Relaxed structures from a DFT study of the reaction N-H* + Hf(OtBu)4 → N-Hf(OtBu)3* + tBuOH (first ligand exchange) on β-Si3N4(0001) with 6.0 NH2 and 6.0 NH per nm²

They can include metastable forms and reference structures, such as a clean host or a free molecule. Learned potentials proposed many of the starting structures, and made any amorphous part.

A slab (C16H81HfN69O4Si45), relaxed in r2SCAN+rVV10 with the first 60 atoms held:
216
Lattice="13.1581 0 0 -6.5791 11.3953 0 0 0 30" pbc="T T F"
H 10.907 0.976 6
H 6.859 1.361 6
H 1.971 1.461 6
H 4.328 4.775 6
H 0.28 5.159 6
H 8.55 5.26 6
H -2.251 8.573 6
H 6.859 8.958 6
H 1.971 9.058 6
H 4.546 1.866 6.36
H -0.657 2.727 6.36
H 9.269 3.005 6.359
H -2.033 5.664 6.36
H 5.922 6.525 6.36
H 2.689 6.803 6.359
H 4.546 9.463 6.36
H -0.657 10.323 6.36
H -3.89 10.602 6.359
N 8.772 0 7.197
Si 10.487 0.212 7.197
Si 7.731 1.379 7.197
Si 1.52 2.207 7.197
N -0.203 2.392 7.197
N 4.609 2.426 7.197
N 8.752 2.779 7.197
N 2.193 3.798 7.197
Si 3.908 4.011 7.197
Si 1.152 5.177 7.197
Si 8.099 6.006 7.197
N -1.97 6.225 7.197
N 6.376 6.191 7.197
N 2.173 6.577 7.197
N -4.386 7.597 7.197
Si -2.672 7.809 7.197
Si 7.731 8.975 7.197
Si 1.52 9.804 7.197
N -0.203 9.989 7.197
N 4.609 10.023 7.197
N -4.406 10.375 7.197
N 4.386 0 8.649
N 10.985 1.02 8.649
N 1.97 1.372 8.649
N 6.783 1.406 8.649
Si 5.059 1.591 8.649
Si -1.152 2.42 8.649
Si 9.251 3.586 8.649
N -2.193 3.799 8.649
N 4.406 4.818 8.649
N 0.203 5.205 8.649
N 8.549 5.171 8.649
Si -1.52 5.389 8.649
Si 5.427 6.218 8.649
Si 2.672 7.384 8.649
N 4.386 7.597 8.649
N -2.173 8.617 8.649
N 1.97 8.969 8.649
N 6.782 9.003 8.649
Si 5.059 9.188 8.649
Si -1.152 10.017 8.649
Si -3.908 11.183 8.649
N 8.772 0 10.132
Si 10.493 0.2 10.104
Si 7.738 1.39 10.104
Si 1.505 2.208 10.102
N -0.219 2.39 10.095
N 4.619 2.413 10.095
N 8.761 2.791 10.094
N 2.193 3.798 10.132
Si 3.914 3.998 10.102
Si 1.159 5.189 10.102
Si 8.084 6.007 10.099
N -1.962 6.21 10.095
N 6.359 6.191 10.095
N 2.18 6.592 10.095
N -4.386 7.597 10.13
Si -2.664 7.796 10.1
Si 7.739 8.988 10.1
Si 1.506 9.805 10.104
N -0.219 9.99 10.094
N 4.616 10.009 10.093
N -4.397 10.39 10.095
N 4.388 0.002 11.649
N 10.992 0.997 11.56
N 1.953 1.377 11.557
N 6.798 1.424 11.56
Si 5.079 1.589 11.558
Si -1.163 2.403 11.558
Si 9.247 3.6 11.554
N -2.192 3.795 11.649
N 4.41 4.801 11.557
N 0.216 5.217 11.557
N 8.53 5.173 11.552
Si -1.504 5.382 11.555
Si 5.412 6.208 11.555
Si 2.663 7.403 11.558
N 4.383 7.597 11.648
N -2.166 8.599 11.554
N 1.946 8.974 11.56
N 6.794 9.018 11.553
Si 5.074 9.183 11.554
Si -1.163 10.006 11.554
Si -3.909 11.201 11.555
N -0.154 2.42 12.939
N 4.56 2.455 12.938
N 8.758 2.725 12.938
N -2.02 6.245 12.936
N 6.419 6.223 12.935
N 2.173 6.521 12.938
N -0.161 10.02 12.938
N 4.56 10.043 12.937
N -4.4 10.322 12.937
Si 10.477 0.222 13.028
Si 7.726 1.365 13.029
Si 1.539 2.209 13.021
Si 3.897 4.027 13.021
Si 1.143 5.16 13.021
Si 8.113 6.011 13.009
Si -2.682 7.819 13.012
Si 7.727 8.961 13.011
Si 1.534 9.807 13.029
N 8.772 0 13.188
N 2.193 3.799 13.189
N -4.386 7.598 13.177
H 4.147 1.822 13.622
H 9.526 2.666 13.607
H -0.496 3.095 13.622
H -2.442 5.614 13.616
H 2.928 6.481 13.622
H 6.083 6.902 13.617
H 4.125 9.408 13.606
H -3.644 10.274 13.619
H -0.493 10.715 13.607
N 10.927 1.112 14.427
N 6.729 1.306 14.427
N 2.101 1.375 14.429
N 4.339 4.931 14.429
N 0.14 5.092 14.429
N 8.672 5.173 14.411
N -2.233 8.717 14.419
N 6.721 8.895 14.415
N 2.082 8.976 14.429
H 8.362 4.217 14.516
H -1.249 8.925 14.523
H 6.048 9.643 14.518
H 1.786 0.424 14.563
H 11.897 1.344 14.575
H 6.04 2.027 14.576
H 5.32 5.132 14.563
H -0.529 5.838 14.558
H 1.8 8.02 14.582
H 10.437 0.938 15.294
H 7.115 0.957 15.294
H 2.038 1.91 15.285
H 3.907 4.608 15.284
H 0.634 4.883 15.285
H 8.576 5.689 15.274
H -2.629 8.369 15.282
H 7.216 8.723 15.278
H 2.188 9.491 15.293
H 10.468 3.393 15.686
H -1.588 11.151 15.747
H 4.263 8.215 15.758
H 8.03 3.371 16.556
H -0.329 9.077 16.602
H 5.515 10.308 16.596
C 10.811 3.58 16.702
H -1.381 3.086 16.832
H -2.203 4.657 16.818
C 4.194 7.859 16.786
C -1.883 11.377 16.771
H 4.642 1.068 16.879
H 3.25 7.321 16.899
H -2.88 10.962 16.936
H 5.014 7.157 16.958
C 8.433 3.669 17.526
O 6.963 0.015 17.552
O 9.693 1.644 17.57
H 8.475 4.759 17.571
C -0.729 9.296 17.594
C 5.524 9.841 17.582
O 3.14 9.87 17.555
C 9.816 3.057 17.729
H -1.684 8.777 17.713
H 6.418 9.219 17.669
C 4.258 9.013 17.778
C -0.89 10.804 17.773
Hf 8.791 0.049 18.201
H 7.745 3.319 18.301
H -0.031 8.899 18.338
H 5.58 10.632 18.335
C 10.323 3.34 19.141
C 4.176 8.487 19.208
C -1.329 11.128 19.198
H 5.176 0.815 19.33
H 11.291 2.859 19.295
H 10.44 4.414 19.301
H 5.013 7.824 19.432
H 3.246 7.933 19.351
H -2.302 10.685 19.418
H 9.62 2.951 19.881
H 4.194 9.318 19.917
H -0.602 10.742 19.915
O 8.785 0.047 20.11
C 8.794 0.069 21.527
H 6.815 0.932 21.629
H 10.528 1.355 21.597
H 8.125 2.123 21.614
H 4.328 11.021 21.63
H 2.46 9.322 21.666
H 0.773 9.86 21.674
C 10.212 0.387 21.989
C 7.821 1.147 21.995
C 1.779 10.092 22.03
H 10.267 0.418 23.079
H 7.792 1.195 23.085
H 1.774 10.064 23.122

A slab (C16H81HfN69O4Si45), relaxed in r2SCAN+rVV10 with the first 60 atoms held:
216
Lattice="13.1581 0 0 -6.5791 11.3953 0 0 0 30" pbc="T T F"
H 10.907 0.976 6
H 6.859 1.361 6
H 1.971 1.461 6
H 4.328 4.775 6
H 0.28 5.159 6
H 8.55 5.26 6
H -2.251 8.573 6
H 6.859 8.958 6
H 1.971 9.058 6
H 4.546 1.866 6.36
H -0.657 2.727 6.36
H 9.269 3.005 6.359
H -2.033 5.664 6.36
H 5.922 6.525 6.36
H 2.689 6.803 6.359
H 4.546 9.463 6.36
H -0.657 10.323 6.36
H -3.89 10.602 6.359
N 8.772 0 7.197
Si 10.487 0.212 7.197
Si 7.731 1.379 7.197
Si 1.52 2.207 7.197
N -0.203 2.392 7.197
N 4.609 2.426 7.197
N 8.752 2.779 7.197
N 2.193 3.798 7.197
Si 3.908 4.011 7.197
Si 1.152 5.177 7.197
Si 8.099 6.006 7.197
N -1.97 6.225 7.197
N 6.376 6.191 7.197
N 2.173 6.577 7.197
N -4.386 7.597 7.197
Si -2.672 7.809 7.197
Si 7.731 8.975 7.197
Si 1.52 9.804 7.197
N -0.203 9.989 7.197
N 4.609 10.023 7.197
N -4.406 10.375 7.197
N 4.386 0 8.649
N 10.985 1.02 8.649
N 1.97 1.372 8.649
N 6.783 1.406 8.649
Si 5.059 1.591 8.649
Si -1.152 2.42 8.649
Si 9.251 3.586 8.649
N -2.193 3.799 8.649
N 4.406 4.818 8.649
N 0.203 5.205 8.649
N 8.549 5.171 8.649
Si -1.52 5.389 8.649
Si 5.427 6.218 8.649
Si 2.672 7.384 8.649
N 4.386 7.597 8.649
N -2.173 8.617 8.649
N 1.97 8.969 8.649
N 6.782 9.003 8.649
Si 5.059 9.188 8.649
Si -1.152 10.017 8.649
Si -3.908 11.183 8.649
N 8.772 0 10.132
Si 10.493 0.2 10.103
Si 7.738 1.39 10.104
Si 1.506 2.208 10.102
N -0.219 2.391 10.095
N 4.619 2.413 10.095
N 8.761 2.792 10.094
N 2.193 3.798 10.132
Si 3.914 3.998 10.102
Si 1.16 5.189 10.102
Si 8.084 6.006 10.101
N -1.961 6.211 10.095
N 6.359 6.191 10.095
N 2.18 6.592 10.095
N -4.386 7.597 10.131
Si -2.665 7.797 10.101
Si 7.739 8.988 10.1
Si 1.506 9.804 10.103
N -0.219 9.99 10.094
N 4.617 10.009 10.093
N -4.398 10.389 10.095
N 4.388 0.002 11.648
N 10.992 0.999 11.558
N 1.953 1.377 11.557
N 6.799 1.423 11.561
Si 5.08 1.588 11.558
Si -1.163 2.405 11.557
Si 9.247 3.602 11.555
N -2.192 3.797 11.649
N 4.41 4.8 11.557
N 0.216 5.217 11.557
N 8.53 5.175 11.554
Si -1.503 5.384 11.556
Si 5.412 6.207 11.554
Si 2.663 7.403 11.558
N 4.383 7.597 11.648
N -2.167 8.599 11.554
N 1.946 8.974 11.56
N 6.794 9.018 11.554
Si 5.074 9.183 11.553
Si -1.163 10.006 11.555
Si -3.91 11.2 11.555
N -0.154 2.421 12.937
N 4.562 2.452 12.938
N 8.759 2.727 12.938
N -2.018 6.248 12.938
N 6.418 6.222 12.936
N 2.176 6.518 12.937
N -0.161 10.022 12.938
N 4.558 10.043 12.936
N -4.402 10.322 12.937
Si 10.476 0.223 13.023
Si 7.727 1.366 13.029
Si 1.54 2.207 13.021
Si 3.898 4.024 13.02
Si 1.145 5.158 13.02
Si 8.112 6.01 13.014
Si -2.683 7.821 13.013
Si 7.726 8.961 13.013
Si 1.534 9.808 13.028
N 8.773 0.001 13.187
N 2.194 3.797 13.189
N -4.387 7.597 13.18
H 4.154 1.819 13.625
H 9.516 2.683 13.618
H -0.496 3.093 13.622
H -2.439 5.615 13.617
H 2.933 6.474 13.618
H 6.079 6.899 13.618
H 4.12 9.408 13.603
H -3.644 10.274 13.618
H -0.494 10.713 13.61
N 10.94 1.114 14.423
N 6.735 1.305 14.433
N 2.097 1.374 14.431
N 4.341 4.926 14.427
N 0.144 5.091 14.432
N 8.669 5.178 14.418
N -2.236 8.724 14.417
N 6.719 8.898 14.416
N 2.083 8.969 14.421
H 11.925 1.308 14.536
H -1.254 8.93 14.53
H 6.049 9.647 14.527
H 1.788 0.422 14.566
H 6.059 2.038 14.581
H 8.361 4.227 14.558
H 5.321 5.13 14.558
H -0.519 5.841 14.566
H 1.81 8.008 14.56
H 10.499 0.867 15.3
H 7.165 1.005 15.298
H 2.045 1.909 15.286
H 3.911 4.604 15.283
H 0.646 4.882 15.284
H 8.635 5.713 15.275
H -2.646 8.395 15.28
H 7.205 8.702 15.279
H 2.206 9.464 15.292
H 4.322 8.097 15.648
H 10.423 3.24 15.814
H -1.484 11.136 15.81
H 3.218 7.107 16.61
C 4.177 7.631 16.622
H -0.262 9.026 16.624
H -0.819 1.892 16.761
C 10.17 3.583 16.817
H 4.97 6.893 16.765
H 5.58 10.034 16.808
C -1.781 11.345 16.837
H 9.089 3.729 16.873
H 4.763 1.034 16.967
H -2.496 4.544 16.984
H -2.786 10.945 16.991
O 3.123 9.58 17.546
O 9.894 1.352 17.618
C -0.67 9.227 17.617
O 0.483 11.322 17.631
H -1.638 8.728 17.708
C 4.199 8.662 17.742
C 5.501 9.458 17.732
C -1.061 2.272 17.755
H 6.371 8.801 17.812
C -0.802 10.733 17.832
C 10.603 2.563 17.861
H -0.48 3.181 17.926
Hf 2.326 11.207 18.239
H 0.009 8.794 18.358
H -0.767 1.526 18.496
H 5.523 10.157 18.574
H 3.043 7.45 19.105
C 4 7.976 19.091
C 10.255 3.056 19.262
H 9.182 3.241 19.34
H 4.797 7.255 19.283
C -1.249 11.034 19.26
H 5.267 0.717 19.414
H 10.783 3.984 19.49
H -2.229 10.597 19.462
H 3.999 8.716 19.894
H 10.532 2.307 20.006
H -0.532 10.624 19.975
O 2.393 11.12 20.144
H 10.914 0.71 21.641
H 2.362 8.931 21.627
H 4.453 10.339 21.611
C 2.426 11.091 21.56
H 7.175 0.829 21.725
H 8.644 1.819 21.715
H 0.772 9.705 21.678
C 1.804 9.779 22.026
C 3.883 11.182 22.006
C 8.206 0.888 22.078
H 1.806 9.714 23.116
H 3.956 11.168 23.095
H 8.2 0.907 23.169

A slab (C16H81HfN69O4Si45), relaxed in r2SCAN+rVV10 with the first 60 atoms held:
216
Lattice="13.1581 0 0 -6.5791 11.3953 0 0 0 30" pbc="T T F"
H 10.907 0.976 6
H 6.859 1.361 6
H 1.971 1.461 6
H 4.328 4.775 6
H 0.28 5.159 6
H 8.55 5.26 6
H -2.251 8.573 6
H 6.859 8.958 6
H 1.971 9.058 6
H 4.546 1.866 6.36
H -0.657 2.727 6.36
H 9.269 3.005 6.359
H -2.033 5.664 6.36
H 5.922 6.525 6.36
H 2.689 6.803 6.359
H 4.546 9.463 6.36
H -0.657 10.323 6.36
H -3.89 10.602 6.359
N 8.772 0 7.197
Si 10.487 0.212 7.197
Si 7.731 1.379 7.197
Si 1.52 2.207 7.197
N -0.203 2.392 7.197
N 4.609 2.426 7.197
N 8.752 2.779 7.197
N 2.193 3.798 7.197
Si 3.908 4.011 7.197
Si 1.152 5.177 7.197
Si 8.099 6.006 7.197
N -1.97 6.225 7.197
N 6.376 6.191 7.197
N 2.173 6.577 7.197
N -4.386 7.597 7.197
Si -2.672 7.809 7.197
Si 7.731 8.975 7.197
Si 1.52 9.804 7.197
N -0.203 9.989 7.197
N 4.609 10.023 7.197
N -4.406 10.375 7.197
N 4.386 0 8.649
N 10.985 1.02 8.649
N 1.97 1.372 8.649
N 6.783 1.406 8.649
Si 5.059 1.591 8.649
Si -1.152 2.42 8.649
Si 9.251 3.586 8.649
N -2.193 3.799 8.649
N 4.406 4.818 8.649
N 0.203 5.205 8.649
N 8.549 5.171 8.649
Si -1.52 5.389 8.649
Si 5.427 6.218 8.649
Si 2.672 7.384 8.649
N 4.386 7.597 8.649
N -2.173 8.617 8.649
N 1.97 8.969 8.649
N 6.782 9.003 8.649
Si 5.059 9.188 8.649
Si -1.152 10.017 8.649
Si -3.908 11.183 8.649
N 8.772 0 10.131
Si 10.493 0.2 10.102
Si 7.739 1.391 10.104
Si 1.506 2.208 10.102
N -0.219 2.391 10.095
N 4.619 2.413 10.095
N 8.761 2.792 10.094
N 2.193 3.798 10.132
Si 3.914 3.998 10.102
Si 1.159 5.189 10.102
Si 8.084 6.006 10.101
N -1.961 6.211 10.095
N 6.359 6.191 10.095
N 2.18 6.591 10.095
N -4.386 7.597 10.132
Si -2.665 7.797 10.101
Si 7.738 8.988 10.101
Si 1.505 9.804 10.103
N -0.219 9.989 10.093
N 4.617 10.009 10.094
N -4.398 10.389 10.095
N 4.387 0.002 11.647
N 10.992 0.999 11.558
N 1.952 1.376 11.557
N 6.799 1.424 11.56
Si 5.08 1.588 11.557
Si -1.163 2.406 11.557
Si 9.247 3.602 11.555
N -2.192 3.798 11.649
N 4.411 4.8 11.556
N 0.216 5.217 11.558
N 8.53 5.175 11.555
Si -1.503 5.384 11.556
Si 5.413 6.207 11.555
Si 2.663 7.402 11.557
N 4.383 7.596 11.648
N -2.167 8.599 11.555
N 1.945 8.973 11.559
N 6.795 9.018 11.556
Si 5.074 9.182 11.554
Si -1.164 10.007 11.554
Si -3.91 11.2 11.555
N -0.155 2.422 12.937
N 4.56 2.452 12.937
N 8.76 2.726 12.937
N -2.017 6.249 12.938
N 6.419 6.223 12.936
N 2.177 6.517 12.937
N -0.162 10.023 12.937
N 4.557 10.042 12.936
N -4.401 10.323 12.938
Si 10.475 0.222 13.022
Si 7.728 1.366 13.028
Si 1.539 2.208 13.021
Si 3.898 4.024 13.019
Si 1.144 5.159 13.02
Si 8.113 6.01 13.015
Si -2.682 7.822 13.015
Si 7.726 8.962 13.016
Si 1.532 9.808 13.027
N 8.772 0 13.187
N 2.193 3.797 13.189
N -4.386 7.598 13.183
H 4.151 1.818 13.623
H 9.517 2.681 13.617
H -0.497 3.095 13.622
H -2.434 5.616 13.619
H 2.935 6.473 13.617
H 6.08 6.899 13.619
H 4.118 9.408 13.603
H -3.642 10.273 13.617
H -0.493 10.718 13.605
N 10.939 1.114 14.422
N 6.732 1.307 14.426
N 2.097 1.375 14.431
N 4.342 4.925 14.426
N 0.145 5.093 14.434
N 8.669 5.177 14.42
N -2.234 8.726 14.419
N 6.72 8.901 14.421
N 2.078 8.964 14.418
H 11.925 1.307 14.531
H 1.8 8.003 14.545
H -1.251 8.933 14.532
H 6.049 9.65 14.528
H 1.792 0.421 14.561
H 6.049 2.034 14.571
H 8.36 4.225 14.555
H 5.323 5.128 14.557
H -0.514 5.847 14.57
H 10.503 0.857 15.298
H 7.133 0.978 15.294
H 2.035 1.907 15.288
H 3.911 4.604 15.282
H 0.65 4.885 15.285
H 8.624 5.709 15.278
H -2.646 8.4 15.283
H 7.213 8.718 15.284
H 2.173 9.453 15.297
H 4.262 8.064 15.667
H 10.342 3.211 15.825
H -1.582 11.195 15.764
H 3.142 7.066 16.601
C 4.095 7.6 16.638
H -0.841 1.898 16.68
C 4.735 0.144 16.764
H 4.79 1.235 16.774
C 10.125 3.542 16.841
H 4.89 6.87 16.807
H -0.55 9.086 16.8
H 5.469 10.008 16.845
H 9.046 3.681 16.941
H -2.54 4.504 16.997
H -2.876 11.244 16.967
O 7.004 -0.001 17.548
O 2.998 9.541 17.539
O 9.908 1.295 17.619
C -1.057 2.247 17.691
C 4.079 8.632 17.757
C -0.924 9.43 17.766
C 5.375 9.439 17.772
C -0.909 10.956 17.815
C 10.607 2.513 17.854
H -0.483 3.159 17.869
H 6.249 8.791 17.876
H -1.936 9.043 17.91
Hf 2.246 11.202 18.207
H -0.728 1.485 18.401
H -0.283 9.016 18.55
H 5.372 10.145 18.609
H 2.906 7.408 19.093
C 3.856 7.946 19.101
C 5.274 0.057 19.203
H 5.325 1.147 19.238
C 10.302 2.976 19.275
H 4.657 7.235 19.314
H 9.228 3.138 19.396
H 10.819 3.912 19.5
H -2.323 11.143 19.452
H 3.825 8.687 19.902
H 10.622 2.221 19.997
H -0.625 11.05 19.956
O 2.246 11.126 20.114
C 2.268 11.076 21.529
H 10.826 0.543 21.635
H 2.025 8.928 21.551
H 0.504 9.83 21.637
H 4.231 10.168 21.59
H 7.113 0.959 21.7
H 8.659 1.823 21.722
C 1.541 9.81 21.975
C 3.723 11.048 21.987
C 8.142 0.924 22.062
H 1.548 9.722 23.063
H 3.785 11.02 23.077
H 8.127 0.923 23.153

A slab (C12H71HfN69O3Si45), relaxed in r2SCAN+rVV10 with the first 60 atoms held:
201
Lattice="13.1581 0 0 -6.5791 11.3953 0 0 0 30" pbc="T T F"
H 10.907 0.976 6
H 6.859 1.361 6
H 1.971 1.461 6
H 4.328 4.775 6
H 0.28 5.159 6
H 8.55 5.26 6
H -2.251 8.573 6
H 6.859 8.958 6
H 1.971 9.058 6
H 4.546 1.866 6.36
H -0.657 2.727 6.36
H 9.269 3.005 6.359
H -2.033 5.664 6.36
H 5.922 6.525 6.36
H 2.689 6.803 6.359
H 4.546 9.463 6.36
H -0.657 10.323 6.36
H -3.89 10.602 6.359
N 8.772 0 7.197
Si 10.487 0.212 7.197
Si 7.731 1.379 7.197
Si 1.52 2.207 7.197
N -0.203 2.392 7.197
N 4.609 2.426 7.197
N 8.752 2.779 7.197
N 2.193 3.798 7.197
Si 3.908 4.011 7.197
Si 1.152 5.177 7.197
Si 8.099 6.006 7.197
N -1.97 6.225 7.197
N 6.376 6.191 7.197
N 2.173 6.577 7.197
N -4.386 7.597 7.197
Si -2.672 7.809 7.197
Si 7.731 8.975 7.197
Si 1.52 9.804 7.197
N -0.203 9.989 7.197
N 4.609 10.023 7.197
N -4.406 10.375 7.197
N 4.386 0 8.649
N 10.985 1.02 8.649
N 1.97 1.372 8.649
N 6.783 1.406 8.649
Si 5.059 1.591 8.649
Si -1.152 2.42 8.649
Si 9.251 3.586 8.649
N -2.193 3.799 8.649
N 4.406 4.818 8.649
N 0.203 5.205 8.649
N 8.549 5.171 8.649
Si -1.52 5.389 8.649
Si 5.427 6.218 8.649
Si 2.672 7.384 8.649
N 4.386 7.597 8.649
N -2.173 8.617 8.649
N 1.97 8.969 8.649
N 6.782 9.003 8.649
Si 5.059 9.188 8.649
Si -1.152 10.017 8.649
Si -3.908 11.183 8.649
N 8.774 0.001 10.132
Si 10.495 0.202 10.103
Si 7.739 1.39 10.101
Si 1.507 2.21 10.102
N -0.219 2.394 10.095
N 4.617 2.412 10.091
N 8.76 2.792 10.094
N 2.193 3.8 10.134
Si 3.916 3.999 10.106
Si 1.158 5.19 10.105
Si 8.082 6.006 10.101
N -1.962 6.209 10.096
N 6.358 6.19 10.095
N 2.18 6.592 10.095
N -4.387 7.597 10.132
Si -2.665 7.795 10.101
Si 7.738 8.988 10.102
Si 1.507 9.806 10.101
N -0.218 9.986 10.094
N 4.619 10.011 10.095
N -4.4 10.389 10.093
Si 5.074 1.58 11.548
N 10.992 1.004 11.558
N 1.952 1.38 11.554
N 6.795 1.414 11.553
Si -1.16 2.411 11.559
Si 9.246 3.601 11.555
N 4.413 4.794 11.562
N 0.218 5.226 11.564
N 8.529 5.175 11.556
Si -1.502 5.386 11.559
Si 5.41 6.202 11.556
Si 2.67 7.403 11.552
N 4.387 7.6 11.647
N -2.163 8.592 11.557
N 1.954 8.976 11.557
N 6.796 9.02 11.557
Si 5.076 9.186 11.556
Si -1.164 10.002 11.553
Si -3.913 11.202 11.553
N -2.194 11.389 11.639
N -2.193 3.8 11.653
N -0.147 2.43 12.937
N 4.56 2.439 12.92
N 8.754 2.722 12.934
N -2.033 6.242 12.949
N 6.42 6.239 12.934
N 2.181 6.528 12.932
N -0.159 10.02 12.937
N 4.56 10.051 12.939
N -4.401 10.32 12.932
Si 10.474 0.23 13.019
Si 7.718 1.364 13.02
Si 1.551 2.211 13.025
Si 3.912 4.011 13.042
Si 1.148 5.166 13.035
Si 8.109 6.01 13.015
Si -2.686 7.827 13.02
Si 7.725 8.964 13.019
Si 1.534 9.807 13.019
N 8.77 0.001 13.188
N 2.2 3.807 13.206
N 8.77 7.597 13.19
H 4.178 1.817 13.631
H 9.506 2.683 13.62
H -0.503 3.075 13.639
H -2.509 5.609 13.594
H 6.093 6.937 13.601
H 4.145 9.417 13.621
H -3.645 10.283 13.615
H -0.497 10.705 13.613
H 2.897 6.564 13.652
H -0.605 5.817 14.335
N 10.921 1.132 14.427
N 6.719 1.304 14.428
N 2.112 1.371 14.418
N 8.658 5.162 14.418
N -2.244 8.744 14.414
N 6.724 8.897 14.428
N 2.082 8.981 14.44
H 1.796 0.418 14.53
H 8.33 4.212 14.53
N 4.447 4.748 14.482
N 0.199 5.198 14.471
H 5.368 5.156 14.505
H -1.269 8.966 14.549
H 11.905 1.317 14.566
H 6.059 2.057 14.573
H 1.748 8.042 14.607
H 6.055 9.643 14.563
H 3.813 5.138 15.164
H 10.489 0.807 15.281
H 7.215 1.083 15.28
H 1.985 1.912 15.267
H 8.564 5.685 15.278
H -2.696 8.473 15.275
H 7.213 8.677 15.284
H 2.016 9.541 15.279
H 5.091 6.758 16.081
H 3.947 8.097 16.113
H -2.552 6.423 16.168
H 0.273 0.621 16.432
Hf 0.869 4.957 16.379
O 2.535 5.952 16.576
C 4.468 7.368 16.735
O 1.12 3.09 16.868
H -0.889 8.232 16.885
H 2.702 0.958 17.101
H 12.161 1.555 17.237
C -2.74 6.201 17.22
H 10.173 5.14 17.299
C -0.033 1.062 17.383
H 5.124 7.899 17.429
H 4.654 4.709 17.486
O -0.43 5.746 17.528
C 3.466 6.51 17.504
H -3.6 6.785 17.559
C 1.004 2.077 17.859
C -1.126 7.993 17.924
C 2.37 1.418 18.033
C -1.499 6.519 18.047
H 2.185 8.182 17.968
H 12.999 0.26 18.114
C 4.173 5.361 18.217
H -1.949 8.634 18.249
H 3.11 2.165 18.326
C 2.693 7.373 18.496
H -0.252 8.214 18.537
H 2.329 0.646 18.805
H 3.452 4.768 18.786
H 4.931 5.736 18.907
H -0.405 3.225 19.029
H 1.938 6.775 19.014
C 0.552 2.719 19.168
H 3.363 7.808 19.24
H 1.286 3.459 19.499
C -1.703 6.134 19.508
H -1.972 5.079 19.589
H 0.441 1.971 19.956
H -2.501 6.729 19.956
H -0.784 6.302 20.073
